Relaxed structures: Ga on Ga2AsP(110)

The contact is strained to fit the semiconductor's face, in one or more orientations, and the learned potential PET-MAD chose the terminations. DFT then relaxed each cell, with the semiconductor's middle held.

A periodic cell with two interfaces (As28Ga120P24), relaxed in r2SCAN:
172
Lattice="-7.8608 0 0 -3.9304 -11.1223 0 1.3183 -4.3383 41.0815" pbc="T T T"
Ga -9.826 -8.391 0
Ga -5.896 -8.391 0
As -7.861 -6.951 0
As -3.93 -6.951 0
Ga -5.896 -2.83 0
Ga -1.965 -2.83 0
As -7.861 -1.39 0
As -3.93 -1.39 0
Ga -7.861 -11.073 1.965
Ga -3.93 -11.073 1.965
P -9.826 -9.732 1.965
P -5.896 -9.732 1.965
Ga -7.861 -5.512 1.965
Ga -3.93 -5.512 1.965
P -5.896 -4.171 1.965
P -1.965 -4.171 1.965
Ga -9.826 -8.391 3.931
Ga -5.896 -8.391 3.931
As -7.861 -6.951 3.931
As -3.93 -6.951 3.931
Ga -5.896 -2.83 3.931
Ga -1.965 -2.83 3.931
As -7.861 -1.39 3.931
As -3.93 -1.39 3.931
Ga -7.862 -11.069 5.888
Ga -3.927 -11.075 5.907
P -9.826 -9.726 5.898
P -5.895 -9.731 5.891
Ga -7.859 -5.519 5.904
Ga -3.93 -5.504 5.888
P -5.899 -4.172 5.896
P -1.959 -4.172 5.893
Ga -5.89 -8.376 7.844
Ga -1.95 -2.821 7.85
As -3.926 -1.402 7.835
Ga -9.836 -8.37 7.857
As -7.862 -6.94 7.891
As -3.934 -6.929 7.856
Ga -5.896 -2.827 7.86
As 0.01 -1.382 7.891
Ga -7.871 -11.046 9.753
P -9.82 -9.727 9.806
P -5.888 -9.75 9.782
Ga -3.923 -5.468 9.807
P -5.891 -4.145 9.845
P -1.965 -4.14 9.827
Ga -3.921 -11.081 9.885
Ga -7.856 -5.481 9.859
Ga -5.863 -8.4 11.712
As -3.862 -7.006 11.689
As -3.984 -1.283 11.746
Ga -9.756 -8.438 11.798
As -7.813 -6.93 11.832
Ga -5.899 -2.822 11.83
Ga -2.042 -2.78 11.773
As -0.036 -1.419 11.88
Ga -7.941 -10.932 13.694
Ga -3.878 -5.998 13.867
Ga -2.72 -3.753 13.929
Ga -3.983 -11.299 13.989
Ga -5.776 -9.489 13.968
Ga -7.55 -5.701 13.959
Ga -5.578 -4.027 14.024
Ga -10.052 -9.493 14.058
Ga -5.703 -7.124 15.186
Ga -6.141 -11.64 15.403
Ga -1.665 -5.515 15.424
Ga -9.8 -11.617 15.515
Ga -4.216 -2.302 15.488
Ga -2.984 -7.675 15.695
Ga -4.024 -12.703 16.546
Ga -7.966 -7.315 16.507
Ga -5.902 -4.525 16.568
Ga -1.933 -3.316 16.65
Ga -9.155 -9.539 16.848
Ga -5.605 -9.181 16.796
Ga -4.523 -6.461 17.65
Ga -7.309 -11.221 17.667
Ga -4.101 -2.712 18.127
Ga -3.241 -8.724 18.165
Ga -8.141 -5.23 18.205
Ga -4.538 -10.988 18.442
Ga -6.725 -2.868 18.351
Ga -6.63 -7.314 18.91
Ga -2.763 -4.846 18.875
Ga -6.63 -9.715 19.765
Ga -8.282 -11.892 20.026
Ga -2.503 -7.211 20.06
Ga -2.947 -12.074 20.275
Ga -0.377 -3.348 20.446
Ga -4.142 -9.675 20.663
Ga -2.876 -2.801 20.733
Ga -6.648 -5.491 20.777
Ga -4.141 -5.275 21.151
Ga -8.16 -7.758 21.268
Ga -7.62 -10.241 22.109
Ga -4.175 -7.636 22.291
Ga -2.239 -9.76 22.523
Ga -4.006 -12.324 22.625
Ga -7.03 -3.742 22.755
Ga -4.629 -3.127 22.754
Ga -6.634 -12.355 23.034
Ga -7.474 -6.218 23.335
Ga -2.87 -4.94 23.526
Ga -6.051 -8.735 23.624
Ga -1.952 -7.366 23.602
Ga -1.113 -3.166 24.338
Ga -2.573 -11.313 24.634
Ga -8.526 -12.839 24.956
Ga -8.47 -9.392 24.96
Ga -4.766 -10.166 25.321
Ga -4.746 -4.38 25.426
Ga -6.104 -6.745 25.499
Ga -3.443 -6.675 25.577
Ga -6.158 -12.25 25.724
Ga -0.786 -6.579 25.894
Ga -2.636 -9.976 26.972
Ga -6.951 -4.635 26.955
Ga -4.783 -13.957 27.056
Ga -4.655 -8.298 27.124
Ga -2.406 -4.906 27.132
Ga -7.697 -13.871 27.221
Ga -6.507 -10.149 27.302
Ga -8.405 -8.619 27.392
As -2.549 -11.312 29.113
As -6.534 -5.661 29.216
Ga -4.489 -12.797 29.255
Ga -8.411 -12.744 29.296
Ga -4.609 -7.185 29.329
As -6.418 -11.321 29.407
Ga -0.575 -7.186 29.415
As -2.589 -5.825 29.371
Ga -2.575 -9.877 31.151
Ga -6.512 -4.279 31.236
Ga -2.579 -4.27 31.248
P -8.48 -14.062 31.267
P -4.533 -14.076 31.258
Ga -6.486 -9.841 31.318
P -8.464 -8.545 31.326
P -4.539 -8.516 31.28
Ga -8.492 -12.728 33.23
Ga -4.545 -12.736 33.223
As -6.515 -11.31 33.249
As -2.592 -11.287 33.169
Ga -4.537 -7.166 33.234
As -6.513 -5.743 33.195
As -2.585 -5.717 33.22
Ga -0.63 -7.168 33.253
P -8.498 -14.073 35.19
P -4.555 -14.076 35.189
Ga -6.525 -9.851 35.192
Ga -2.599 -9.863 35.164
P -4.559 -8.513 35.192
P -0.635 -8.517 35.202
Ga -6.526 -4.302 35.172
Ga -2.597 -4.286 35.187
Ga -8.508 -12.729 37.151
Ga -4.577 -12.729 37.151
As -6.542 -11.289 37.151
As -2.612 -11.289 37.151
Ga -4.577 -7.168 37.151
Ga -0.647 -7.168 37.151
As -6.542 -5.728 37.151
As -2.612 -5.728 37.151
P -8.508 -14.071 39.116
P -4.577 -14.071 39.116
Ga -6.542 -9.851 39.116
Ga -2.612 -9.851 39.116
P -4.577 -8.51 39.116
P -0.647 -8.51 39.116
Ga -6.542 -4.289 39.116
Ga -2.612 -4.289 39.116

A periodic cell with two interfaces (As25Ga115P24), relaxed in r2SCAN:
164
Lattice="-7.8608 0 0 -3.9304 -11.1223 0 1.07 -0.3479 39.1928" pbc="T T T"
Ga -9.826 -8.391 0
Ga -5.896 -8.391 0
As -7.861 -6.951 0
As -3.93 -6.951 0
Ga -5.896 -2.83 0
Ga -1.965 -2.83 0
As -7.861 -1.39 0
As -3.93 -1.39 0
Ga -7.861 -11.073 1.965
Ga -3.93 -11.073 1.965
P -9.826 -9.732 1.965
P -5.896 -9.732 1.965
Ga -7.861 -5.512 1.965
Ga -3.93 -5.512 1.965
P -5.896 -4.171 1.965
P -1.965 -4.171 1.965
Ga -9.826 -8.391 3.931
Ga -5.896 -8.391 3.931
As -7.861 -6.951 3.931
As -3.93 -6.951 3.931
Ga -5.896 -2.83 3.931
Ga -1.965 -2.83 3.931
As -7.861 -1.39 3.931
As -3.93 -1.39 3.931
Ga -7.864 -11.077 5.897
Ga -3.938 -11.078 5.907
P -9.831 -9.736 5.884
P -5.901 -9.732 5.897
Ga -7.862 -5.521 5.906
Ga -3.939 -5.509 5.893
P -5.904 -4.171 5.896
P -1.967 -4.181 5.884
Ga -9.842 -8.374 7.828
Ga -1.971 -2.84 7.84
Ga -5.897 -8.381 7.859
As -7.867 -6.943 7.891
As -3.941 -6.936 7.862
Ga -5.909 -2.832 7.867
As -7.876 -1.396 7.881
As -3.936 -1.406 7.852
P -9.844 -9.764 9.745
Ga -7.87 -11.05 9.78
P -5.913 -9.732 9.817
Ga -3.949 -5.489 9.83
P -1.984 -4.157 9.814
P -5.902 -4.148 9.848
Ga -3.952 -11.094 9.869
Ga -7.87 -5.485 9.862
Ga -9.816 -8.418 11.659
As -3.951 -7.04 11.719
Ga -2.027 -2.781 11.742
Ga -5.934 -8.445 11.813
As -7.894 -6.922 11.846
As -3.957 -1.29 11.768
Ga -5.849 -2.872 11.875
As -7.853 -1.445 11.852
Ga -9.853 -9.647 13.847
Ga -7.764 -11.211 13.905
Ga -2.502 -3.944 13.851
Ga -0.016 -0.17 13.933
Ga -3.731 -6.145 13.96
Ga -8.567 -5.814 13.958
Ga -5.241 -4.035 13.999
Ga -5.91 -9.536 14.081
Ga -9.727 -7.469 15.401
Ga -3.799 -2.322 15.443
Ga -5.787 -0.452 15.535
Ga -4.649 -7.872 15.553
Ga -1.75 -0.808 15.615
Ga -6.949 -4.893 15.696
Ga -1.56 -3.705 16.221
Ga -7.381 -8.569 16.258
Ga -7.149 -2.353 16.351
Ga -10.666 -9.439 16.685
Ga -4.944 -6.031 17.441
Ga -4.779 -3.462 17.46
Ga -2.346 -6.134 17.566
Ga -6.403 -10.625 17.697
Ga -7.548 -6.337 17.901
Ga -8.905 -10.764 17.999
Ga -4.891 -8.684 18.119
Ga -0.916 -1.54 18.342
Ga -9.337 -8.3 18.806
Ga -1.86 -3.868 18.801
Ga -6.159 -1.629 18.865
Ga -3.698 -7.231 19.908
Ga -3.937 -2.741 19.948
Ga -2.581 -0.407 20.103
Ga -6.425 -7.192 20.208
Ga -7.745 -4.85 20.177
Ga -7.778 -9.317 20.75
Ga 0.021 -0.458 20.782
Ga -2.583 -5.227 20.931
Ga -2.7 -9.366 21.089
Ga -6.581 -2.832 21.123
Ga -4.548 -4.001 22.255
Ga -2.797 -1.804 22.284
Ga -8.241 -6.211 22.377
Ga -5.487 -6.327 22.534
Ga -0.306 -2.012 23.045
Ga -7.646 -10.618 23.094
Ga -4.116 -8.397 23.109
Ga -9.242 -8.403 23.203
Ga -1.983 -4.193 23.357
Ga -5.302 -1.716 23.437
Ga -5.108 -10.683 23.659
Ga -7.028 -5.736 24.733
Ga -4.861 -3.88 24.993
Ga -4.619 -6.587 25.147
Ga -7.075 -0.657 25.082
Ga -8.961 -10.14 25.238
Ga -7.622 -3.356 25.255
Ga -3.523 -9.192 25.54
Ga -8.953 -7.306 25.665
Ga -2.492 -4.953 25.758
Ga -6.466 -10.884 25.853
Ga -6.563 -6.891 27.059
Ga -3.181 -7.17 27.25
Ga -7.98 -9.054 27.342
Ga -6.965 -1.807 27.26
Ga -5.255 -9.106 27.397
Ga -1.191 -3.413 27.403
Ga -4.847 -3.037 27.45
As -2.838 -1.639 27.409
Ga -6.774 -5.766 29.232
Ga -6.823 -0.345 29.246
P -8.734 -10.104 29.343
Ga -2.923 -5.911 29.376
P -0.955 -4.565 29.43
P -4.796 -4.446 29.376
P -4.838 -10.113 29.474
Ga -2.851 -0.351 29.481
As -6.789 -7.255 31.229
Ga -8.735 -8.724 31.3
As -2.866 -7.325 31.343
As -6.788 -1.719 31.296
Ga -4.848 -8.716 31.374
Ga -4.84 -3.173 31.369
Ga -0.887 -3.179 31.357
As -2.864 -1.774 31.412
Ga -6.795 -11.404 33.321
P -8.755 -10.065 33.282
P -4.83 -10.077 33.313
Ga -6.794 -5.885 33.268
Ga -2.855 -5.86 33.295
P -4.834 -4.536 33.307
P -0.885 -4.528 33.307
Ga -6.789 -0.297 33.282
Ga -8.756 -8.739 35.262
Ga -4.826 -8.739 35.262
As -6.791 -7.299 35.262
As -2.86 -7.299 35.262
Ga -4.826 -3.177 35.262
Ga -0.895 -3.177 35.262
As -6.791 -1.738 35.262
As -2.86 -1.738 35.262
Ga -10.721 -11.421 37.227
Ga -6.791 -11.421 37.227
P -8.756 -10.08 37.227
P -4.826 -10.08 37.227
Ga -6.791 -5.86 37.227
Ga -2.86 -5.86 37.227
P -4.826 -4.519 37.227
P -0.895 -4.519 37.227
